Relaxed surfaces of VPO5 (Pnma)

Miller indices refer to the conventional cell with roughly a = 7.7 Å, b = 6.1 Å, c = 7.0 Å. A slab's termination, or an adsorbate's site, needn't be the most stable one. Unless it was free, the lattice is the bulk crystal's, which may come from another functional.

A (001) slab (40 O, 8 P and 8 V atoms), relaxed in r2SCAN+rVV10:
56
Lattice="6.148 0 0 0 7.5507 0 0 0 28.5634" pbc="T T F"
O 3.323 2.957 7.305
O 5.899 2.957 7.305
O 1.537 1.125 7.929
V 1.537 2.682 7.909
P 4.611 2.957 8.163
O 1.537 4.981 8.388
O 4.611 1.691 9.049
O 4.611 4.22 9.011
O 1.537 2.954 9.661
P 1.537 4.575 9.822
O 4.611 6.671 10.092
V 4.611 5.191 10.627
O 0.32 4.894 10.69
O 2.754 4.894 10.69
O 0.295 0.881 10.786
O 2.779 0.881 10.786
V 4.611 1.306 10.879
O 4.611 2.792 11.399
P 1.537 0.89 11.677
O 4.611 5.466 12.442
O 1.537 7.177 12.533
O 4.611 0.44 12.594
O 1.537 2.159 12.56
P 4.611 6.691 13.395
O 1.537 4.787 13.643
V 1.537 6.265 14.186
O 3.384 2.849 14.262
O 5.838 2.849 14.262
O 3.384 6.624 14.301
O 5.838 6.624 14.301
V 1.537 2.49 14.377
O 1.537 1.012 14.921
P 4.611 2.915 15.169
O 1.537 3.401 16.031
O 4.611 4.216 15.97
O 1.537 5.935 16.003
O 4.611 1.691 16.122
P 1.537 4.665 16.886
O 4.611 6.568 17.165
V 4.611 5.082 17.684
O 0.295 4.657 17.777
O 2.779 4.657 17.777
O 0.32 1.118 17.873
O 2.754 1.118 17.873
V 4.611 1.416 17.937
O 4.611 2.896 18.471
P 1.537 0.799 18.742
O 1.537 6.729 18.902
O 4.611 5.466 19.515
O 4.611 0.444 19.552
O 1.537 1.205 20.176
P 4.611 6.733 20.4
O 1.537 4.901 20.634
V 1.537 6.457 20.654
O 3.323 6.732 21.259
O 5.899 6.732 21.259

A (001) slab (60 O, 12 P and 12 V atoms), relaxed in r2SCAN+rVV10 with the first 38 atoms held:
84
Lattice="6.148 0 0 0 7.5507 0 0 0 35.5279" pbc="T T F"
P 4.611 6.657 13.416
O 1.537 4.796 13.656
O 3.381 2.861 14.244
O 5.841 2.861 14.244
V 1.537 6.274 14.197
O 3.381 6.636 14.319
O 5.841 6.636 14.319
V 1.537 2.499 14.366
O 1.537 1.021 14.907
P 4.611 2.881 15.148
O 4.611 1.615 16.038
O 1.537 3.4 16.047
O 4.611 4.151 15.998
O 1.537 5.936 16.008
P 1.537 4.669 16.898
O 4.611 6.53 17.138
O 0.307 0.915 17.727
O 2.767 0.915 17.727
V 4.611 5.052 17.68
V 4.611 1.276 17.848
O 0.307 4.69 17.801
O 2.767 4.69 17.801
O 4.611 2.755 18.39
P 1.537 0.894 18.63
O 4.611 0.376 19.53
O 1.537 2.16 19.52
O 4.611 5.39 19.49
O 1.537 7.175 19.48
P 4.611 6.657 20.38
O 1.537 4.796 20.621
O 3.381 2.861 21.209
O 5.841 2.861 21.209
V 1.537 6.274 21.162
V 1.537 2.499 21.33
O 3.381 6.636 21.283
O 5.841 6.636 21.283
O 1.537 1.021 21.872
P 4.611 2.881 22.112
O 3.322 2.945 7.322
O 5.899 2.945 7.322
O 1.537 1.108 7.932
V 1.537 2.664 7.922
P 4.611 2.935 8.181
O 1.537 4.972 8.424
O 4.611 4.192 9.038
O 4.611 1.663 9.057
O 1.537 2.927 9.673
P 1.537 4.547 9.851
O 4.611 6.628 10.131
O 0.32 4.853 10.725
O 2.754 4.853 10.725
V 4.611 5.147 10.661
O 0.295 0.861 10.785
O 2.779 0.861 10.785
V 4.611 1.274 10.891
O 4.611 2.761 11.413
P 1.537 0.88 11.676
O 1.537 2.156 12.55
O 4.611 5.419 12.485
O 1.537 7.174 12.541
O 4.611 0.397 12.589
O 4.611 4.172 22.939
O 4.611 1.644 23.043
O 1.537 3.399 22.987
O 1.537 5.932 22.978
P 1.537 4.655 23.852
O 4.611 6.537 24.115
V 4.611 5.05 24.637
O 0.295 4.636 24.743
O 2.779 4.636 24.743
O 0.32 1.078 24.803
O 2.754 1.078 24.803
V 4.611 1.372 24.867
O 4.611 2.853 25.397
P 1.537 0.771 25.677
O 1.537 6.702 25.855
O 4.611 0.417 26.49
O 4.611 5.439 26.471
O 1.537 1.196 27.104
P 4.611 6.71 27.347
O 1.537 4.883 27.596
V 1.537 6.439 27.606
O 3.322 6.721 28.206
O 5.899 6.721 28.206
